Relaxed structures: P-31m Ta2N(11-2-1) on F-43m InP(110)

2 cells of Ta2N(11-2-1) on 4 of InP(110), with [1-21-3] along [1-1-2]; the film is strained by +0.4% and −4.5% in the plane and +1.7% along its normal. The learned potential PET-MAD placed the film on the substrate, for up to three pairs of terminations. DFT then relaxed up to 6 Å on each side of the interface, with the rest of the substrate held and the rest of the film rigid, and the same atoms of each slab alone.

The interface (44 In, 30 N, 44 P and 60 Ta atoms), relaxed in r2SCAN+rVV10:
178
Lattice="4.162 5.886 0 -12.4861 5.886 0 0 0 48" pbc="T T F"
P -6.245 4.235 7.124
P -2.083 4.235 7.124
P 2.079 4.235 7.124
P -6.245 10.121 7.124
In -8.327 5.468 7.785
In -4.165 5.468 7.785
In -0.003 5.468 7.785
In -8.327 11.354 7.785
In -2.079 2.93 9.344
In -10.403 8.816 9.344
In -6.24 8.816 9.344
In -2.079 8.816 9.344
P 0.002 1.466 9.444
P -8.322 7.352 9.444
P -4.16 7.352 9.444
P 0.002 7.352 9.444
P -6.242 4.383 11.478
P -2.08 4.383 11.478
P 2.082 4.383 11.478
In -8.322 5.865 11.538
In -4.16 5.865 11.538
In 0.002 5.865 11.538
P -6.242 10.269 11.478
In -8.322 11.752 11.538
P 0 1.472 13.584
In -6.243 2.943 13.584
In -2.081 2.943 13.584
In 2.081 2.943 13.584
P -8.324 7.357 13.584
P -4.162 7.357 13.584
P 0 7.357 13.584
In -6.243 8.829 13.584
In 0 0 15.665
P -6.243 4.415 15.665
P -2.081 4.415 15.665
P 2.081 4.415 15.665
In -8.324 5.886 15.665
In -4.162 5.886 15.665
In 0 5.886 15.665
P -6.243 10.301 15.665
P 0 1.472 17.746
In -6.243 2.943 17.746
In -2.081 2.943 17.746
In 2.081 2.943 17.746
P -8.324 7.357 17.746
P -4.162 7.357 17.746
P 0 7.357 17.746
In -6.243 8.829 17.746
In 0 0 19.827
P -6.243 4.415 19.827
P -2.081 4.415 19.827
P 2.081 4.415 19.827
In -8.324 5.886 19.827
In -4.162 5.886 19.827
In 0 5.886 19.827
P -6.243 10.301 19.827
P 0 1.472 21.908
In -6.243 2.943 21.908
In -2.081 2.943 21.908
In 2.081 2.943 21.908
P -8.324 7.357 21.908
P -4.162 7.357 21.908
P 0 7.357 21.908
In -6.243 8.829 21.908
In 0.033 5.781 23.892
In -8.364 11.705 23.884
P 2.099 4.326 24.034
P -6.267 4.468 24.002
In -8.358 5.923 24.01
In -4.137 5.886 24.001
P -6.259 10.304 23.975
P -2.077 4.391 24.075
P 0.058 7.469 25.736
P 0.009 1.52 25.814
In -6.315 8.819 26.023
In -6.162 3.026 26.11
P -4.146 7.435 26.058
In 2.063 2.953 26.232
P -8.381 7.271 26.17
In -2.037 2.987 26.286
In -0.096 0.148 27.863
In -0.082 6.339 27.896
P 1.789 4.571 28.216
In -4.955 6.495 28.222
P -5.076 3.762 28.381
In -8.262 6.026 28.428
P -6.243 9.677 28.466
P -1.742 3.063 28.938
Ta -0.656 4.969 30.244
Ta -1.304 7.922 30.197
Ta -6.863 8.005 30.245
Ta 0.106 1.991 30.339
Ta -6.245 4.965 30.274
Ta -7.504 10.924 30.334
N -2.354 6.083 30.466
N -3.077 8.989 30.514
N -8.585 9.062 30.479
Ta -3.435 4.186 30.569
N 3.188 6.079 30.565
Ta -4.841 10.072 30.617
Ta -2.744 1.315 30.683
Ta 2.163 4.235 30.726
Ta -9.673 7.239 30.73
Ta -4.074 7.157 30.891
N 0.329 3.719 31.602
N -5.946 6.645 31.593
Ta -1.452 3.194 32.632
Ta -7.694 6.12 32.631
Ta -2.136 6.125 32.633
Ta -2.829 9.067 32.642
Ta 3.394 6.123 32.67
Ta -8.397 9.096 32.667
N -2.542 1.341 32.797
N -3.239 4.25 32.772
N -8.777 4.279 32.794
N -9.463 7.199 32.838
Ta -4.297 2.421 33.009
Ta 1.231 2.402 33.018
Ta -5.011 5.33 33.002
Ta 0.558 5.336 33.01
Ta -10.53 5.357 33.039
Ta -5.698 8.307 33.003
N -1.902 7.77 34.016
N -8.147 10.717 34.037
Ta -2.291 1.401 34.993
Ta -8.526 4.332 35.003
Ta -2.965 4.321 34.972
Ta 2.566 4.31 35.022
Ta -9.209 7.256 34.983
Ta -3.674 7.254 34.99
N 1.509 2.456 35.173
N -4.732 5.399 35.163
N 0.813 5.41 35.178
N -5.43 8.353 35.178
Ta -5.805 3.541 35.376
Ta -0.247 3.553 35.376
Ta -12.048 6.484 35.376
Ta -6.49 6.496 35.376
Ta -0.955 6.49 35.383
Ta -7.198 9.433 35.383
N -2.032 3.04 36.365
N -8.275 5.984 36.365
Ta -3.8 2.517 37.387
Ta 1.726 2.508 37.354
Ta -10.043 5.46 37.387
Ta -4.517 5.451 37.354
Ta 1.032 5.474 37.357
Ta -5.211 8.417 37.357
N -5.571 3.591 37.571
N -11.814 6.534 37.571
N -0.712 6.555 37.57
N -6.955 9.498 37.57
Ta -1.086 1.743 37.73
Ta -7.329 4.686 37.73
Ta -1.763 4.672 37.74
Ta -8.006 7.615 37.74
Ta -2.475 7.622 37.778
Ta -8.718 10.565 37.778
N 1.937 4.127 38.676
N -4.306 7.07 38.676
Ta 0.123 3.623 39.631
Ta -6.12 6.566 39.631
Ta -5.396 3.664 39.748
Ta -11.64 6.607 39.748
Ta -0.564 6.576 39.788
Ta -6.807 9.519 39.788
Ta 2.194 5.795 39.939
Ta -4.049 8.738 39.939
N -0.937 1.776 40.044
Ta -2.698 2.849 40.043
N -7.18 4.719 40.044
Ta -8.941 5.792 40.043
Ta -3.366 5.758 39.987
Ta -9.609 8.701 39.987
N -1.622 4.69 40.104
N -7.865 7.633 40.104
N -4.425 2.328 40.891
N -10.668 5.271 40.891

The strained slab of P-31m Ta2N(11-2-1) alone (30 N and 60 Ta atoms), relaxed in r2SCAN+rVV10:
90
Lattice="4.162 5.886 0 -12.4861 5.886 0 0 0 24" pbc="T T F"
N -2.392 6.072 6.65
N -8.635 9.015 6.65
N 3.15 6.073 6.699
N -3.093 9.016 6.699
Ta 0.056 1.989 6.835
Ta -6.187 4.932 6.835
Ta -0.638 5.053 6.812
Ta -6.881 7.996 6.812
Ta -1.283 7.941 6.853
Ta -7.526 10.883 6.853
Ta -3.466 4.209 7.095
Ta 2.145 4.206 7.129
Ta -4.098 7.149 7.129
Ta 1.362 7.101 7.116
Ta -9.709 7.152 7.095
Ta -4.881 10.044 7.116
N 0.334 3.701 8.045
N -5.909 6.644 8.045
Ta -1.471 3.163 9.035
Ta -7.714 6.106 9.035
Ta -2.201 6.116 9.03
Ta 3.356 6.082 9.041
Ta -2.887 9.025 9.041
Ta -8.444 9.059 9.03
N -2.562 1.33 9.223
N -3.256 4.224 9.223
N -8.805 4.273 9.223
N -9.499 7.167 9.222
Ta 1.226 2.374 9.437
Ta -5.017 5.317 9.437
Ta 0.554 5.322 9.436
Ta -5.689 8.265 9.436
Ta -4.324 2.388 9.464
Ta -10.567 5.331 9.464
N -1.939 7.753 10.421
N -8.182 10.696 10.421
Ta -2.294 1.374 11.403
Ta -8.537 4.317 11.403
Ta -2.98 4.301 11.382
Ta 2.54 4.287 11.411
Ta -9.223 7.244 11.382
Ta -3.703 7.23 11.411
N 1.483 2.434 11.584
N -4.76 5.377 11.584
N 0.788 5.398 11.596
N -5.455 8.341 11.596
Ta 0.409 0.579 11.784
Ta -5.834 3.522 11.784
Ta -0.276 3.534 11.785
Ta -6.519 6.477 11.785
Ta -0.984 6.471 11.792
Ta -7.227 9.414 11.792
N -2.061 3.021 12.773
N -8.304 5.964 12.773
Ta -3.828 2.498 13.796
Ta 1.697 2.489 13.763
Ta -10.072 5.441 13.796
Ta -4.546 5.432 13.763
Ta 1.003 5.455 13.765
Ta -5.24 8.398 13.765
N -5.6 3.572 13.979
N -11.843 6.515 13.979
N -0.741 6.536 13.979
N -6.984 9.479 13.979
Ta -1.114 1.724 14.138
Ta -7.357 4.667 14.138
Ta -1.792 4.652 14.149
Ta -8.035 7.595 14.149
Ta -2.504 7.603 14.187
Ta -8.747 10.546 14.187
N 1.908 4.108 15.085
N -4.335 7.051 15.085
Ta 0.094 3.604 16.04
Ta -6.149 6.547 16.04
Ta -5.425 3.645 16.157
Ta -11.668 6.588 16.157
Ta -0.593 6.556 16.196
Ta -6.836 9.499 16.196
Ta 2.166 5.775 16.348
Ta -4.077 8.718 16.348
Ta -3.395 5.739 16.395
Ta -9.638 8.682 16.395
N -0.966 1.757 16.452
Ta -2.727 2.83 16.451
N -7.209 4.7 16.452
N -1.651 4.67 16.513
Ta -8.97 5.773 16.451
N -7.894 7.613 16.513
N -4.454 2.309 17.299
N -10.697 5.252 17.299

The interface (44 In, 30 N, 44 P and 60 Ta atoms), relaxed in r2SCAN+rVV10:
178
Lattice="4.162 5.886 0 -12.4861 5.886 0 0 0 46.08" pbc="T T F"
P -6.245 4.235 6.573
P -2.083 4.235 6.573
P 2.079 4.235 6.573
P -6.245 10.121 6.573
In -8.327 5.468 7.234
In -4.165 5.468 7.234
In -0.003 5.468 7.234
In -8.327 11.354 7.234
In -2.079 2.93 8.793
In -10.403 8.816 8.793
In -6.24 8.816 8.793
In -2.079 8.816 8.793
P 0.002 1.466 8.893
P -8.322 7.352 8.893
P -4.16 7.352 8.893
P 0.002 7.352 8.893
P -6.242 4.383 10.927
P -2.08 4.383 10.927
P 2.082 4.383 10.927
P -6.242 10.269 10.927
In -8.322 5.865 10.987
In -4.16 5.865 10.987
In 0.002 5.865 10.987
In -8.322 11.752 10.987
P 0 1.472 13.033
In -6.243 2.943 13.033
In -2.081 2.943 13.033
In 2.081 2.943 13.033
P -8.324 7.357 13.033
P -4.162 7.357 13.033
P 0 7.357 13.033
In -6.243 8.829 13.033
In 0 0 15.114
P -6.243 4.415 15.114
P -2.081 4.415 15.114
P 2.081 4.415 15.114
In -8.324 5.886 15.114
In -4.162 5.886 15.114
In 0 5.886 15.114
P -6.243 10.301 15.114
P 0 1.472 17.195
In -6.243 2.943 17.195
In -2.081 2.943 17.195
In 2.081 2.943 17.195
P -8.324 7.357 17.195
P -4.162 7.357 17.195
P 0 7.357 17.195
In -6.243 8.829 17.195
In 0 0 19.276
P -6.243 4.415 19.276
P -2.081 4.415 19.276
P 2.081 4.415 19.276
In -8.324 5.886 19.276
In -4.162 5.886 19.276
In 0 5.886 19.276
P -6.243 10.301 19.276
P 0 1.472 21.357
In -6.243 2.943 21.357
In -2.081 2.943 21.357
In 2.081 2.943 21.357
P -8.324 7.357 21.357
P -4.162 7.357 21.357
P 0 7.357 21.357
In -6.243 8.829 21.357
P 2.11 4.497 23.34
P -6.209 4.413 23.433
In -12.405 5.881 23.413
In -8.314 5.88 23.428
In -4.113 5.86 23.411
P -1.992 4.441 23.485
In 0.055 6.006 23.499
P -6.197 10.236 23.502
In 2.075 3.062 25.447
P -8.333 7.442 25.442
P 0.074 1.456 25.509
In -6.228 2.963 25.531
P -4.087 7.327 25.485
In -1.998 2.95 25.575
P 0.078 7.409 25.693
In -6.182 8.841 25.758
In 0.938 5.264 26.975
In -7.698 11.352 27.227
In -8.893 5.816 27.362
P -6.289 4.569 27.534
In -3.932 5.835 27.533
P -1.51 4.48 27.827
P -9.799 8.605 28.32
P -6.087 8.193 28.467
N -4.449 8.687 28.941
N 1.797 5.703 28.98
Ta -6.73 3.248 29.704
Ta -0.507 0.245 29.846
Ta -7.271 6.186 29.829
Ta -1.898 6.198 29.837
Ta -7.971 9.173 29.814
Ta -1.177 3.151 29.91
N -0.806 8.04 29.91
N 0.513 2.083 30.03
Ta 1.559 4.033 30.136
N -7.006 11.046 30.143
N -5.599 5.118 30.179
Ta -10.132 6.99 30.208
Ta -4.511 6.997 30.231
Ta 0.988 7.019 30.251
Ta -5.223 10.012 30.281
Ta -3.936 3.978 30.357
N -8.312 7.509 31.132
N -2.107 4.56 31.166
Ta 0.404 2.11 32.234
Ta -5.875 5.063 32.227
Ta -0.327 5.073 32.163
Ta -6.547 8.039 32.197
Ta -1.006 8.049 32.193
Ta -7.26 10.97 32.231
N 1.451 4 32.366
N -4.785 6.946 32.394
N 0.746 6.925 32.386
N -5.471 9.91 32.405
Ta -9.258 8.814 32.536
Ta -2.329 2.921 32.597
Ta 2.51 5.845 32.567
Ta -8.56 5.905 32.57
Ta -3.003 5.862 32.6
Ta -3.723 8.795 32.571
N 0.117 0.487 33.599
N -6.112 3.422 33.587
Ta -4.335 3.938 34.562
Ta 1.203 3.931 34.553
Ta -10.579 6.881 34.562
Ta -5.04 6.874 34.553
Ta 0.509 6.869 34.559
Ta -5.734 9.812 34.559
N -3.278 5.797 34.743
N -9.521 8.74 34.743
N -2.577 2.853 34.756
N -8.82 5.796 34.756
Ta -0.814 1.78 34.946
Ta -7.057 4.723 34.946
Ta -1.522 4.717 34.939
Ta -7.765 7.66 34.939
Ta -2.207 7.671 34.938
Ta -8.45 10.614 34.938
N 0.262 5.229 35.927
N -5.981 8.172 35.927
Ta -2.802 2.812 36.91
Ta -3.497 5.744 36.911
Ta -9.045 5.755 36.91
Ta 2.042 5.757 36.914
Ta -9.74 8.687 36.911
Ta -4.201 8.7 36.914
N -1.047 1.712 37.141
N -7.29 4.655 37.141
N -2.438 7.627 37.143
N -8.681 10.57 37.143
Ta -5.51 3.592 37.318
Ta 0.017 3.598 37.308
Ta -11.753 6.535 37.318
Ta -6.226 6.54 37.308
Ta -0.672 6.53 37.296
Ta -6.915 9.473 37.296
N -3.71 4.134 38.275
N -9.953 7.077 38.275
Ta -1.876 4.647 39.194
Ta -2.646 7.514 39.244
Ta -8.119 7.59 39.194
Ta -8.889 10.457 39.244
Ta -1.244 1.717 39.264
Ta -7.487 4.66 39.264
Ta 0.923 5.428 39.483
Ta -5.32 8.371 39.483
Ta -3.947 2.469 39.576
Ta 1.611 2.509 39.617
N -0.128 3.569 39.642
Ta -10.19 5.412 39.576
Ta -4.632 5.452 39.617
N -6.371 6.512 39.642
N -0.833 6.52 39.593
N -7.076 9.463 39.593

The strained slab of P-31m Ta2N(11-2-1) alone (30 N and 60 Ta atoms), relaxed in r2SCAN+rVV10:
90
Lattice="4.162 5.886 0 -12.4861 5.886 0 0 0 24" pbc="T T F"
N 2.116 5.775 6.68
N -4.127 8.718 6.68
Ta -0.303 0.4 7.55
N -4.746 2.279 7.538
N 0.803 2.269 7.482
Ta -6.546 3.343 7.55
N -10.989 5.222 7.538
N -5.44 5.212 7.482
Ta -0.97 3.263 7.691
Ta -7.213 6.206 7.691
Ta -1.671 6.351 7.729
Ta -7.914 9.294 7.729
Ta 1.853 4.157 7.821
Ta -4.39 7.101 7.821
Ta 1.192 7.104 7.843
Ta -5.051 10.047 7.843
Ta -3.737 4.138 7.951
Ta -9.98 7.081 7.951
N -1.946 4.631 8.903
N -8.189 7.574 8.903
Ta -0.123 5.174 9.846
Ta -6.366 8.117 9.846
Ta 0.617 2.211 9.854
Ta -5.626 5.154 9.854
Ta -0.784 8.151 9.866
Ta -7.027 11.094 9.866
N 1.649 4.111 10.021
N 0.963 7.014 10.019
N -4.594 7.054 10.021
N -5.28 9.957 10.019
Ta 2.721 5.944 10.212
Ta -3.522 8.887 10.212
Ta -2.172 3.007 10.253
Ta -2.857 5.946 10.253
Ta -8.415 5.95 10.253
Ta -9.101 8.889 10.253
N 0.316 0.582 11.235
N -5.927 3.525 11.235
Ta -4.157 4.029 12.218
Ta 1.382 4.022 12.209
Ta -10.4 6.972 12.218
Ta -4.861 6.965 12.209
Ta 0.688 6.96 12.214
Ta -5.555 9.903 12.214
N -2.398 2.945 12.412
N -8.642 5.888 12.412
N -3.099 5.888 12.399
N -9.342 8.831 12.399
Ta -0.635 1.871 12.602
Ta -6.878 4.814 12.602
Ta -1.343 4.808 12.595
Ta -7.586 7.751 12.595
Ta -2.028 7.763 12.594
Ta -8.271 10.706 12.594
N 0.441 5.32 13.583
N -5.802 8.263 13.583
Ta -2.623 2.904 14.566
Ta -8.867 5.847 14.566
Ta -3.318 5.835 14.567
Ta 2.221 5.848 14.57
Ta -9.561 8.778 14.567
Ta -4.022 8.791 14.57
N -0.868 1.803 14.797
N -7.111 4.746 14.797
N -2.259 7.718 14.799
N -8.502 10.661 14.799
Ta -5.331 3.683 14.973
Ta 0.195 3.689 14.964
Ta -11.574 6.626 14.973
Ta -6.048 6.632 14.964
Ta -0.493 6.621 14.952
Ta -6.736 9.564 14.952
N -3.531 4.225 15.931
N -9.774 7.168 15.931
Ta -1.065 1.809 16.92
Ta -1.698 4.738 16.85
Ta -7.308 4.752 16.92
Ta -2.467 7.605 16.9
Ta -7.941 7.681 16.85
Ta -8.71 10.548 16.9
Ta 1.102 5.519 17.139
Ta -5.141 8.462 17.139
Ta -3.768 2.56 17.232
Ta -10.011 5.503 17.232
N -0.654 6.611 17.248
N -6.897 9.554 17.248
Ta 1.79 2.6 17.273
N 0.051 3.66 17.298
Ta -4.453 5.543 17.273
N -6.192 6.603 17.298
